Relaxed structures from a DFT study of W (Im-3m); in uniaxial strain normal to (100)

They can include metastable forms, forms that only their symmetry keeps from distorting, and reference structures, such as a clean host or a free molecule. Many lattices were held, and may come from another functional.

The crystal (W), relaxed in r2SCAN with its uniaxial tensile strain held at 1.2% and no other strain:
{"group": "I4/mmm", "cell": {"a": 3.167, "c": 3.205}, "sites": [["W", "2a", 0, 0, 0]]}

The crystal (W), relaxed in r2SCAN with its uniaxial tensile strain held at 3% and no other strain:
{"group": "I4/mmm", "cell": {"a": 3.167, "c": 3.262}, "sites": [["W", "2a", 0, 0, 0]]}

The crystal (W), relaxed in r2SCAN with its uniaxial tensile strain held at 6% and no other strain:
{"group": "I4/mmm", "cell": {"a": 3.167, "c": 3.357}, "sites": [["W", "2a", 0, 0, 0]]}

The crystal (W), relaxed in r2SCAN with its uniaxial tensile strain held at 9% and no other strain:
{"group": "I4/mmm", "cell": {"a": 3.167, "c": 3.452}, "sites": [["W", "2a", 0, 0, 0]]}

The crystal (W), relaxed in r2SCAN with its uniaxial tensile strain held at 12% and no other strain:
{"group": "I4/mmm", "cell": {"a": 3.167, "c": 3.547}, "sites": [["W", "2a", 0, 0, 0]]}

The crystal (W), relaxed in r2SCAN with its uniaxial tensile strain held at 15% and no other strain:
{"group": "I4/mmm", "cell": {"a": 3.167, "c": 3.642}, "sites": [["W", "2a", 0, 0, 0]]}

The crystal (W), relaxed in r2SCAN with its uniaxial tensile strain held at 18% and no other strain:
{"group": "I4/mmm", "cell": {"a": 3.167, "c": 3.737}, "sites": [["W", "2a", 0, 0, 0]]}

The crystal (W), relaxed in r2SCAN with its uniaxial tensile strain held at 21% and no other strain:
{"group": "I4/mmm", "cell": {"a": 3.167, "c": 3.832}, "sites": [["W", "2a", 0, 0, 0]]}

The crystal (W), relaxed in r2SCAN with its uniaxial tensile strain held at 24% and no other strain:
{"group": "I4/mmm", "cell": {"a": 3.167, "c": 3.927}, "sites": [["W", "2a", 0, 0, 0]]}

The crystal (W), relaxed in r2SCAN with its uniaxial tensile strain held at 27% and no other strain:
{"group": "I4/mmm", "cell": {"a": 3.167, "c": 4.022}, "sites": [["W", "2a", 0, 0, 0]]}

The crystal (W), relaxed in r2SCAN with its uniaxial tensile strain held at 30% and no other strain:
{"group": "I4/mmm", "cell": {"a": 3.167, "c": 4.117}, "sites": [["W", "2a", 0, 0, 0]]}

The crystal (W), relaxed in r2SCAN with its uniaxial tensile strain held at 33% and no other strain:
{"group": "I4/mmm", "cell": {"a": 3.167, "c": 4.212}, "sites": [["W", "2a", 0, 0, 0]]}

The crystal (W), relaxed in r2SCAN with its uniaxial tensile strain held at 36% and no other strain:
{"group": "I4/mmm", "cell": {"a": 3.167, "c": 4.307}, "sites": [["W", "2a", 0, 0, 0]]}

The crystal (W), relaxed in PBEsol with its uniaxial tensile strain held at 1.2% and no other strain:
{"group": "I4/mmm", "cell": {"a": 3.154, "c": 3.191}, "sites": [["W", "2a", 0, 0, 0]]}

The crystal (W), relaxed in PBEsol with its uniaxial tensile strain held at 3% and no other strain:
{"group": "I4/mmm", "cell": {"a": 3.154, "c": 3.248}, "sites": [["W", "2a", 0, 0, 0]]}

The crystal (W), relaxed in PBEsol with its uniaxial tensile strain held at 6% and no other strain:
{"group": "I4/mmm", "cell": {"a": 3.154, "c": 3.343}, "sites": [["W", "2a", 0, 0, 0]]}

The crystal (W), relaxed in PBEsol with its uniaxial tensile strain held at 9% and no other strain:
{"group": "I4/mmm", "cell": {"a": 3.154, "c": 3.437}, "sites": [["W", "2a", 0, 0, 0]]}

The crystal (W), relaxed in PBEsol with its uniaxial tensile strain held at 12% and no other strain:
{"group": "I4/mmm", "cell": {"a": 3.154, "c": 3.532}, "sites": [["W", "2a", 0, 0, 0]]}

The crystal (W), relaxed in PBEsol with its uniaxial tensile strain held at 15% and no other strain:
{"group": "I4/mmm", "cell": {"a": 3.154, "c": 3.627}, "sites": [["W", "2a", 0, 0, 0]]}

The crystal (W), relaxed in PBEsol with its uniaxial tensile strain held at 18% and no other strain:
{"group": "I4/mmm", "cell": {"a": 3.154, "c": 3.721}, "sites": [["W", "2a", 0, 0, 0]]}

The crystal (W), relaxed in PBEsol with its uniaxial tensile strain held at 21% and no other strain:
{"group": "I4/mmm", "cell": {"a": 3.154, "c": 3.816}, "sites": [["W", "2a", 0, 0, 0]]}

The crystal (W), relaxed in PBEsol with its uniaxial tensile strain held at 24% and no other strain:
{"group": "I4/mmm", "cell": {"a": 3.154, "c": 3.91}, "sites": [["W", "2a", 0, 0, 0]]}

The crystal (W), relaxed in PBEsol with its uniaxial tensile strain held at 27% and no other strain:
{"group": "I4/mmm", "cell": {"a": 3.154, "c": 4.005}, "sites": [["W", "2a", 0, 0, 0]]}

The crystal (W), relaxed in PBEsol with its uniaxial tensile strain held at 30% and no other strain:
{"group": "I4/mmm", "cell": {"a": 3.154, "c": 4.1}, "sites": [["W", "2a", 0, 0, 0]]}

The crystal (W), relaxed in PBEsol with its uniaxial tensile strain held at 33% and no other strain:
{"group": "I4/mmm", "cell": {"a": 3.154, "c": 4.194}, "sites": [["W", "2a", 0, 0, 0]]}

The crystal (W), relaxed in PBEsol with its uniaxial tensile strain held at 36% and no other strain:
{"group": "I4/mmm", "cell": {"a": 3.154, "c": 4.289}, "sites": [["W", "2a", 0, 0, 0]]}

The crystal (W), relaxed in RPBE with its uniaxial tensile strain held at 1.2% and no other strain:
{"group": "I4/mmm", "cell": {"a": 3.196, "c": 3.234}, "sites": [["W", "2a", 0, 0, 0]]}

The crystal (W), relaxed in RPBE with its uniaxial tensile strain held at 3% and no other strain:
{"group": "I4/mmm", "cell": {"a": 3.196, "c": 3.292}, "sites": [["W", "2a", 0, 0, 0]]}

The crystal (W), relaxed in RPBE with its uniaxial tensile strain held at 6% and no other strain:
{"group": "I4/mmm", "cell": {"a": 3.196, "c": 3.387}, "sites": [["W", "2a", 0, 0, 0]]}

The crystal (W), relaxed in RPBE with its uniaxial tensile strain held at 9% and no other strain:
{"group": "I4/mmm", "cell": {"a": 3.196, "c": 3.483}, "sites": [["W", "2a", 0, 0, 0]]}

The crystal (W), relaxed in RPBE with its uniaxial tensile strain held at 12% and no other strain:
{"group": "I4/mmm", "cell": {"a": 3.196, "c": 3.579}, "sites": [["W", "2a", 0, 0, 0]]}

The crystal (W), relaxed in RPBE with its uniaxial tensile strain held at 15% and no other strain:
{"group": "I4/mmm", "cell": {"a": 3.196, "c": 3.675}, "sites": [["W", "2a", 0, 0, 0]]}

The crystal (W), relaxed in RPBE with its uniaxial tensile strain held at 18% and no other strain:
{"group": "I4/mmm", "cell": {"a": 3.196, "c": 3.771}, "sites": [["W", "2a", 0, 0, 0]]}

The crystal (W), relaxed in RPBE with its uniaxial tensile strain held at 21% and no other strain:
{"group": "I4/mmm", "cell": {"a": 3.196, "c": 3.867}, "sites": [["W", "2a", 0, 0, 0]]}

The crystal (W), relaxed in RPBE with its uniaxial tensile strain held at 24% and no other strain:
{"group": "I4/mmm", "cell": {"a": 3.196, "c": 3.963}, "sites": [["W", "2a", 0, 0, 0]]}

The crystal (W), relaxed in RPBE with its uniaxial tensile strain held at 27% and no other strain:
{"group": "I4/mmm", "cell": {"a": 3.196, "c": 4.059}, "sites": [["W", "2a", 0, 0, 0]]}

The crystal (W), relaxed in RPBE with its uniaxial tensile strain held at 30% and no other strain:
{"group": "I4/mmm", "cell": {"a": 3.196, "c": 4.154}, "sites": [["W", "2a", 0, 0, 0]]}

The crystal (W), relaxed in RPBE with its uniaxial tensile strain held at 33% and no other strain:
{"group": "I4/mmm", "cell": {"a": 3.196, "c": 4.25}, "sites": [["W", "2a", 0, 0, 0]]}

The crystal (W), relaxed in RPBE with its uniaxial tensile strain held at 36% and no other strain:
{"group": "I4/mmm", "cell": {"a": 3.196, "c": 4.346}, "sites": [["W", "2a", 0, 0, 0]]}
